Relaxed point defects in PrRhO3 (Pnma)

Each is one defect in a periodic cell, named by the atoms that it adds and removes. Nearby atoms may have rearranged, and its site needn't be the most stable one. Unless it was free, the lattice is the bulk crystal's, which may come from another functional.

Pr in place of one O atom (O47Pr17Rh16, charge +5), loosely relaxed in r2SCAN:
80
Lattice="0 0 10.835 -5.8198 -7.8471 5.4175 5.8198 -7.8471 5.4175" pbc="T T T"
Pr -0.426 -2.013 2.857
O 1.23 -3.469 3.76
O -1.788 -3.54 4.479
O -0.17 -5.885 4.842
Rh 0.023 -7.823 5.412
Pr -2.556 -5.886 5.356
Pr 3.375 -5.885 5.367
Rh 0.021 -3.947 5.412
Rh -0.005 -0.031 5.435
O 0.225 -1.985 5.933
O 1.852 -7.478 6.369
O 1.851 -4.292 6.369
O -4.198 -7.398 6.502
O 4.584 -7.468 6.983
O -1.193 -7.409 7.051
O -1.195 -4.362 7.053
O -2.561 -9.906 7.481
O 3.055 -9.798 7.634
Pr 0.868 -5.884 7.827
Rh -3.212 -8.13 8.034
Rh 2.958 -7.86 8.12
Rh 2.893 -11.707 8.205
Pr -0.317 -9.755 8.201
Pr -0.319 -2.015 8.199
O 3.07 -5.885 8.638
Pr -1.9 -5.891 8.677
O -4.841 -8.05 9.08
O 1.133 -8.116 9.138
O 1.132 -3.655 9.138
O 1.17 -11.314 9.199
O -1.696 -11.287 9.716
O 4.081 -8.237 9.795
O -1.917 -8.05 9.834
O -1.918 -3.727 9.835
O -0.13 -13.732 10.293
O -0.246 -5.886 10.277
Pr 2.47 -9.718 10.673
Rh -0.002 -11.743 10.825
Pr -3.256 -9.812 10.78
Rh -0.003 -0.028 10.825
Rh -0.033 -7.852 10.856
Rh -0.033 -3.919 10.854
Pr 3.337 -5.886 10.986
O 0.163 -9.805 11.419
O 0.163 -1.967 11.419
Pr -2.535 -5.884 11.558
O 1.736 -7.458 11.837
O 1.737 -4.312 11.836
O 1.623 -12.222 11.921
O -4.13 -7.514 11.959
O -1.237 -12.148 12.399
O 4.677 -7.465 12.49
O -1.108 -7.505 12.631
O -1.108 -4.263 12.63
O 3.254 -9.712 12.901
O -2.764 -9.819 13.053
Pr 0.51 -5.884 13.44
Pr 0.078 -13.73 13.467
Rh -2.861 -11.757 13.538
Rh 2.615 -11.495 13.451
Rh 2.942 -7.878 13.502
Rh -2.927 -7.91 13.622
Pr -0.425 -9.756 13.693
O -3.125 -5.885 13.973
O 2.849 -5.885 13.962
O 0.982 -11.558 14.5
O -4.651 -8.306 14.615
O 1.231 -8.3 14.594
O 4.122 -8.332 15.136
O -1.738 -11.38 15.211
O -1.787 -8.231 15.314
O -0.125 -13.732 15.796
Pr -3.35 -9.9 16.089
Pr 2.562 -9.81 16.196
Rh -0.006 -11.739 16.271
O 0.225 -9.784 16.769
O 1.688 -12.103 17.379
O -1.144 -12.155 17.906
Pr 0.319 -13.733 18.866
Rh -2.877 -11.739 18.917

Pr in place of one O atom (O47Pr17Rh16, charge +2, atomic moments summing to 1 μB), loosely relaxed in r2SCAN:
80
Lattice="0 0 10.835 -5.8198 -7.8471 5.4175 5.8198 -7.8471 5.4175" pbc="T T T"
Pr -0.439 -1.998 2.826
O 1.166 -3.495 3.721
O -1.796 -3.526 4.456
O -0.196 -5.886 4.831
Pr -2.566 -5.886 5.397
Pr 3.457 -5.884 5.426
Rh 0.01 -3.938 5.389
O 0.168 -1.983 5.959
O 1.873 -7.495 6.32
O 1.872 -4.276 6.322
O -4.145 -7.411 6.421
O -1.173 -7.419 7.047
O -1.174 -4.353 7.045
O 4.675 -7.476 7.057
O -2.681 -9.905 7.532
O 3.05 -9.796 7.554
Pr 0.92 -5.886 7.731
Rh -3.132 -7.9 8.083
Rh 2.966 -7.872 8.104
Rh 2.878 -11.694 8.18
Pr -0.421 -9.737 8.218
Pr -0.42 -2.034 8.218
O 3.033 -5.885 8.644
Pr -1.684 -5.885 8.72
O -4.804 -8.225 9.133
O 1.122 -8.115 9.121
O 1.121 -3.658 9.121
O 1.138 -11.292 9.156
O -1.728 -11.292 9.751
O 4.046 -8.255 9.8
O -1.882 -8.049 9.88
O -1.881 -3.721 9.878
O -0.091 -13.733 10.269
O -0.137 -5.885 10.414
Pr -3.342 -9.784 10.681
Pr 2.474 -9.756 10.738
Rh -0.003 -11.738 10.811
Rh -0.003 -0.032 10.81
Rh 5.78 -7.866 10.85
Rh 0.001 -7.849 10.886
Rh 0.001 -3.921 10.885
Pr 3.342 -5.885 10.966
O 0.158 -9.809 11.399
O 0.157 -1.962 11.399
Pr -2.541 -5.886 11.532
O 1.673 -12.208 11.839
O 1.765 -7.446 11.842
O 1.765 -4.323 11.842
O -4.146 -7.498 11.939
O -1.144 -12.141 12.476
O 4.648 -7.435 12.511
O -1.114 -7.496 12.631
O -1.114 -4.273 12.629
O 3.14 -9.713 12.948
O -2.771 -9.821 12.972
Pr 0.508 -5.885 13.447
Pr 0.303 -13.733 13.455
Rh -2.854 -11.746 13.522
Rh 2.687 -11.716 13.499
Rh 2.922 -7.843 13.523
Rh -2.942 -7.924 13.597
Pr -0.441 -9.773 13.661
O -3.118 -5.885 13.975
O 2.777 -5.886 14.103
O 1.018 -11.39 14.551
O -4.682 -8.327 14.573
O 1.166 -8.276 14.555
O -1.774 -11.363 15.217
O 4.092 -8.328 15.168
O -1.796 -8.247 15.291
O -0.133 -13.732 15.748
Pr 2.478 -9.834 16.099
Pr -3.346 -9.861 16.158
Rh 0.011 -7.833 16.223
Rh -0.039 -11.751 16.267
O 0.169 -9.788 16.795
O 1.675 -12.12 17.357
O -1.172 -12.181 17.928
Pr 0.332 -13.732 18.848
Rh -2.897 -11.775 18.941

Pr in place of one O atom (O47Pr17Rh16, charge +4, atomic moments summing to 0.9 μB), loosely relaxed in r2SCAN:
80
Lattice="0 0 10.835 -5.8198 -7.8471 5.4175 5.8198 -7.8471 5.4175" pbc="T T T"
Pr -0.441 -2.001 2.845
O 1.207 -3.458 3.75
O -1.789 -3.534 4.474
O -0.171 -5.881 4.832
Pr -2.553 -5.883 5.367
Pr 3.402 -5.886 5.373
Rh 0.022 -3.943 5.405
Rh -0.015 -0.034 5.434
O 0.203 -1.987 5.954
O 1.863 -7.483 6.351
O 1.861 -4.289 6.354
O -4.183 -7.4 6.481
O 4.619 -7.455 7.009
O -1.19 -7.432 7.042
O -1.178 -4.375 7.052
O -2.586 -9.889 7.487
O 3.049 -9.796 7.592
Pr 0.89 -5.888 7.795
Rh -3.192 -8.087 8.033
Rh -2.887 -11.72 8.101
Rh 2.967 -7.865 8.113
Rh 2.891 -11.699 8.197
Pr -0.329 -9.753 8.203
Pr -0.386 -2.032 8.21
O 3.061 -5.886 8.645
Pr -1.798 -5.924 8.701
O -4.84 -8.085 9.077
O 1.137 -8.122 9.137
O 1.126 -3.652 9.134
O 1.169 -11.3 9.19
O -1.713 -11.273 9.733
O 4.067 -8.248 9.8
O -1.908 -8.069 9.846
O -1.903 -3.749 9.86
O -0.12 -13.732 10.276
O -0.189 -5.887 10.332
Pr 2.477 -9.736 10.725
Rh -0.005 -11.74 10.814
Pr -3.285 -9.799 10.771
Rh -0.002 -0.027 10.82
Rh -0.02 -7.855 10.867
Rh -0.017 -3.922 10.87
Pr 3.336 -5.879 10.987
O 0.161 -9.808 11.413
O 0.16 -1.963 11.414
Pr -2.536 -5.873 11.549
O 1.744 -7.452 11.839
O 1.752 -4.297 11.843
O 1.64 -12.243 11.875
O -4.132 -7.507 11.947
O -1.214 -12.146 12.417
O 4.669 -7.47 12.493
O -1.114 -7.492 12.627
O -1.107 -4.266 12.633
O -2.764 -9.819 13.037
O 3.165 -9.732 12.961
Pr 0.514 -5.88 13.438
Pr 0.158 -13.702 13.469
Rh -2.86 -11.755 13.535
Rh 2.651 -11.659 13.476
Rh 2.935 -7.86 13.506
Rh -2.935 -7.91 13.614
Pr -0.423 -9.752 13.683
O -3.129 -5.882 13.974
O 2.844 -5.856 13.98
O 0.97 -11.474 14.5
O -4.666 -8.319 14.596
O 1.206 -8.272 14.577
O 4.111 -8.321 15.149
O -1.751 -11.377 15.215
O -1.793 -8.233 15.306
O -0.134 -13.735 15.788
Pr -3.357 -9.891 16.088
Pr 2.527 -9.827 16.14
Rh 0.021 -7.824 16.235
Rh -0.021 -11.744 16.274
O 0.209 -9.78 16.772
O 1.681 -12.105 17.375
O -1.157 -12.152 17.928
Pr 0.317 -13.734 18.854

Rh in place of one O atom (O47Pr16Rh17, charge +1), loosely relaxed in r2SCAN:
80
Lattice="0 0 10.835 -5.8198 -7.8471 5.4175 5.8198 -7.8471 5.4175" pbc="T T T"
Rh -0.011 -0.021 0.014
Pr -0.434 -1.968 2.837
O 1.167 -3.516 3.706
O -1.783 -3.5 4.42
O -0.178 -5.887 4.864
Rh -0.006 -3.911 5.385
Pr -2.492 -5.887 5.515
Pr 3.353 -5.886 5.526
O 0.154 -1.961 5.935
O -4.078 -7.456 6.428
O 1.78 -7.475 6.39
O 1.78 -4.298 6.391
O -1.147 -7.493 7.05
O -1.147 -4.282 7.05
O 4.667 -7.447 7.108
O -2.748 -9.887 7.554
O 3.055 -9.8 7.571
Pr 0.538 -5.887 7.863
Rh -2.966 -7.88 8.068
Rh 2.909 -7.847 8.114
Rh 2.909 -3.927 8.114
Rh 2.882 -11.727 8.179
Pr -0.417 -9.816 8.209
Pr -0.416 -1.959 8.209
O 2.775 -5.887 8.666
Rh -2.136 -5.886 8.891
O -4.69 -8.23 9.122
O 1.118 -8.213 9.12
O 1.119 -3.561 9.121
O 1.136 -11.337 9.182
O -1.757 -11.38 9.788
O -1.767 -8.307 9.759
O 4.04 -8.225 9.8
O -1.766 -3.467 9.759
O -0.337 -5.887 10.169
O -0.151 -13.734 10.329
Pr -3.338 -9.827 10.7
Pr 2.469 -9.76 10.707
Rh -0.01 -11.752 10.849
Rh -0.044 -7.841 10.81
Rh 5.8 -7.847 10.82
Rh -0.043 -3.934 10.81
Pr 3.337 -5.886 10.937
O 0.16 -9.785 11.404
Pr -2.565 -5.886 11.423
O 0.159 -1.988 11.404
O 1.739 -12.169 11.848
O 1.729 -7.414 11.835
O 1.729 -4.359 11.836
O -4.151 -7.488 11.939
O -1.152 -12.174 12.525
O 4.661 -7.442 12.496
O -1.136 -7.5 12.581
O -1.135 -4.274 12.58
O -2.765 -9.821 12.988
O 3.072 -9.736 12.97
Pr 0.41 -13.734 13.426
Rh 2.855 -11.741 13.486
Rh 2.909 -7.833 13.518
Pr 0.465 -5.887 13.452
Rh 2.908 -3.944 13.519
Rh -2.938 -7.894 13.597
Pr -0.435 -9.806 13.673
O -3.124 -5.887 14.088
O 2.764 -5.888 14.105
O 1.131 -11.39 14.54
O 1.167 -8.259 14.541
O -4.684 -8.284 14.6
O -1.779 -11.396 15.217
O 4.063 -8.242 15.205
O -1.783 -8.276 15.254
O -0.147 -13.734 15.684
Pr -3.351 -9.862 16.126
Pr 2.483 -9.795 16.119
Rh -0.019 -11.773 16.238
Rh -0.006 -7.865 16.22
O 0.154 -9.813 16.771
O 1.671 -12.13 17.356
O -1.159 -12.178 17.914
Pr 0.342 -13.733 18.899

Rh in place of one O atom (O47Pr16Rh17, charge +3), loosely relaxed in r2SCAN:
80
Lattice="0 0 10.835 -5.8198 -7.8471 5.4175 5.8198 -7.8471 5.4175" pbc="T T T"
Pr -0.41 -1.991 2.817
O 1.129 -3.573 3.746
O -1.779 -3.546 4.411
O -0.251 -5.885 4.904
Pr -2.613 -5.884 5.336
Rh -5.8 -7.862 5.428
Rh -0.02 -7.83 5.436
Rh -0.02 -3.942 5.439
Rh -0.003 -0.019 5.417
Pr 3.395 -5.885 5.538
O 0.167 -1.978 5.964
O 1.79 -7.455 6.418
O 1.791 -4.313 6.42
O -4.061 -7.499 6.455
O 4.698 -7.46 7.103
O -1.145 -7.52 7.154
O -1.15 -4.258 7.155
O -2.791 -9.935 7.606
O 3.091 -9.799 7.595
Pr 0.639 -5.886 7.95
Rh 2.903 -11.741 8.119
Rh -2.973 -7.97 8.138
Rh 2.946 -7.851 8.125
Pr -0.406 -9.839 8.256
Rh -2.223 -5.887 8.268
Pr -0.406 -1.931 8.253
O 2.864 -5.885 8.665
O -4.713 -8.224 9.138
O 1.164 -8.229 9.137
O 1.165 -3.541 9.139
O 1.162 -11.379 9.161
O -1.757 -11.428 9.797
O -1.773 -8.326 9.805
O 4.073 -8.25 9.804
O -1.77 -3.44 9.814
O -0.222 -5.884 10.199
O -0.076 -13.733 10.318
Pr -3.325 -9.869 10.748
Pr 2.495 -9.776 10.707
Rh 0.018 -11.755 10.847
Rh -0.019 -7.83 10.804
Rh -0.018 -3.939 10.807
Pr 3.345 -5.887 10.945
Pr -2.516 -5.883 11.154
O 0.164 -9.786 11.37
O 0.168 -1.983 11.371
O 1.729 -7.404 11.85
O 1.754 -12.121 11.883
O -4.082 -7.487 11.871
O 1.732 -4.364 11.852
O -1.122 -12.156 12.523
O -1.159 -7.455 12.503
O 4.657 -7.454 12.504
O -1.158 -4.316 12.506
O -2.729 -9.82 13.011
O 3.03 -9.688 13.016
Pr 0.39 -13.732 13.437
Rh -2.873 -11.767 13.543
Rh -2.917 -7.878 13.534
Rh 2.893 -7.799 13.528
Pr 0.41 -5.888 13.457
Rh 2.892 -3.971 13.531
Rh 2.849 -11.646 13.574
Pr -0.408 -9.78 13.651
O -3.1 -5.886 13.94
O 2.745 -5.884 14.132
O 1.109 -11.388 14.566
O -4.657 -8.24 14.576
O 1.129 -8.195 14.576
O -1.747 -11.369 15.222
O -1.779 -8.226 15.244
O 4.066 -8.195 15.212
O -0.121 -13.732 15.719
Pr -3.322 -9.841 16.125
Pr 2.493 -9.742 16.167
Rh -0.004 -11.751 16.256
O 0.164 -9.793 16.802
O 1.736 -12.13 17.293
O -1.166 -12.169 17.923
Pr 0.372 -13.734 18.843

Rh in place of one O atom (O47Pr16Rh17, charge -1), loosely relaxed in r2SCAN:
80
Lattice="0 0 10.835 -5.8198 -7.8471 5.4175 5.8198 -7.8471 5.4175" pbc="T T T"
Pr -0.425 -1.975 2.824
O 1.172 -3.521 3.691
O -1.774 -3.494 4.414
O -0.192 -5.886 4.863
Rh -0.001 -3.909 5.392
Pr -2.489 -5.885 5.572
Pr 3.376 -5.885 5.572
O 0.171 -1.959 5.955
O -4.081 -7.463 6.42
O 1.779 -7.46 6.401
O 1.78 -4.31 6.402
O -1.146 -7.499 7.057
O 4.702 -7.444 7.13
O -1.145 -4.274 7.058
O -2.713 -9.974 7.451
O 3.067 -9.8 7.561
Pr 0.495 -5.885 7.912
Rh -2.971 -7.977 8.074
Rh 2.919 -7.842 8.114
Rh 2.899 -11.738 8.165
Pr -0.451 -9.823 8.216
Pr -0.452 -1.948 8.217
O 2.763 -5.885 8.674
Rh -2.262 -5.888 8.809
O 1.129 -11.358 9.147
O -4.689 -8.293 9.137
O 1.125 -8.217 9.112
O 1.124 -3.554 9.112
O -1.765 -11.388 9.795
O -1.739 -8.34 9.767
O 4.052 -8.229 9.804
O -1.74 -3.433 9.768
O -0.303 -5.884 10.213
O -0.145 -13.732 10.312
Pr -3.333 -9.831 10.687
Pr 2.462 -9.767 10.685
Rh -0.002 -11.752 10.843
Rh -0.013 -7.832 10.818
Rh 5.818 -7.847 10.824
Rh -0.012 -3.937 10.82
Rh -0.002 -0.018 10.842
Pr 3.372 -5.885 10.935
Pr -2.522 -5.884 11.319
O 0.171 -9.795 11.4
O 0.172 -1.975 11.401
O 1.74 -12.154 11.839
O 1.76 -7.384 11.825
O 1.76 -4.386 11.826
O -4.107 -7.484 11.908
O -1.118 -12.173 12.548
O 4.684 -7.401 12.51
O -1.116 -7.489 12.577
O -1.116 -4.28 12.578
O 3.104 -9.646 12.871
O -2.753 -9.817 12.978
Pr 0.518 -13.732 13.422
Rh -2.901 -11.775 13.531
Rh 2.851 -11.644 13.494
Rh 2.918 -7.788 13.514
Pr 0.473 -5.885 13.45
Rh 2.918 -3.981 13.514
Rh -2.921 -7.878 13.581
Pr -0.424 -9.796 13.659
O -3.087 -5.885 14.109
O 2.729 -5.885 14.202
O 1.171 -8.248 14.525
O 1.133 -11.325 14.555
O -4.69 -8.26 14.564
O -1.767 -11.39 15.22
O -1.774 -8.277 15.248
O 4.055 -8.23 15.212
O -0.117 -13.733 15.664
Pr -3.357 -9.851 16.101
Pr 2.486 -9.786 16.104
Rh -0.001 -11.771 16.241
Rh -0.002 -7.862 16.226
O 0.172 -9.812 16.789
O 1.712 -12.133 17.328
O -1.136 -12.218 17.927
Pr 0.396 -13.732 18.894

Rh in place of one O atom (O47Pr16Rh17, charge +2, atomic moments summing to 1 μB), loosely relaxed in r2SCAN:
80
Lattice="0 0 10.835 -5.8198 -7.8471 5.4175 5.8198 -7.8471 5.4175" pbc="T T T"
Pr -0.415 -1.992 2.816
O 1.126 -3.567 3.738
O -1.777 -3.542 4.409
O -0.254 -5.885 4.899
Pr -2.613 -5.884 5.346
Rh -0.017 -7.831 5.438
Rh -0.016 -3.939 5.438
Rh -0.006 -0.016 5.423
Pr 3.4 -5.884 5.535
O 0.167 -1.975 5.975
O 1.792 -7.451 6.419
O 1.792 -4.318 6.42
O -4.065 -7.491 6.455
O 4.699 -7.452 7.105
O -1.148 -7.528 7.162
O -1.149 -4.246 7.162
O -2.78 -9.94 7.567
O 3.09 -9.797 7.583
Pr 0.639 -5.885 7.952
Rh 2.905 -11.742 8.114
Rh 2.946 -7.85 8.127
Rh -2.985 -7.981 8.16
Pr -0.423 -9.839 8.261
Rh -2.206 -5.886 8.257
Pr -0.422 -1.932 8.259
O 2.859 -5.885 8.682
O -4.724 -8.234 9.142
O 1.164 -8.236 9.136
O 1.164 -3.535 9.137
O 1.16 -11.376 9.153
O -1.762 -11.419 9.802
O -1.774 -8.33 9.819
O 4.071 -8.256 9.809
O -1.774 -3.438 9.822
O -0.209 -5.885 10.204
O -0.077 -13.733 10.306
Pr -3.331 -9.871 10.741
Pr 2.489 -9.784 10.704
Rh 0.017 -11.755 10.842
Rh -0.015 -7.832 10.808
Rh -0.015 -3.938 10.809
Pr 3.351 -5.885 10.96
Pr -2.505 -5.883 11.135
O 0.165 -9.788 11.378
O 0.166 -1.982 11.38
O 1.735 -7.405 11.849
O 1.735 -4.367 11.849
O 1.752 -12.13 11.877
O -4.078 -7.481 11.864
O -1.12 -12.165 12.524
O -1.153 -7.449 12.507
O 4.659 -7.448 12.514
O -1.153 -4.321 12.509
O -2.73 -9.821 13
O 3.04 -9.68 12.981
Pr 0.416 -13.733 13.425
Rh -2.874 -11.768 13.545
Rh -2.915 -7.877 13.53
Rh 2.894 -7.799 13.54
Pr 0.423 -5.886 13.457
Rh 2.892 -3.974 13.541
Rh 2.835 -11.637 13.583
Pr -0.415 -9.78 13.65
O -3.097 -5.886 13.947
O 2.739 -5.886 14.14
O 1.098 -11.379 14.565
O -4.66 -8.243 14.569
O 1.125 -8.202 14.571
O -1.748 -11.362 15.225
O -1.776 -8.23 15.243
O 4.059 -8.201 15.22
O -0.117 -13.732 15.706
Pr -3.329 -9.835 16.122
Pr 2.487 -9.745 16.16
Rh -0.006 -11.754 16.26
Rh -5.803 -7.863 16.259
O 0.165 -9.795 16.813
O 1.74 -12.136 17.285
O -1.163 -12.173 17.932
Pr 0.378 -13.733 18.84
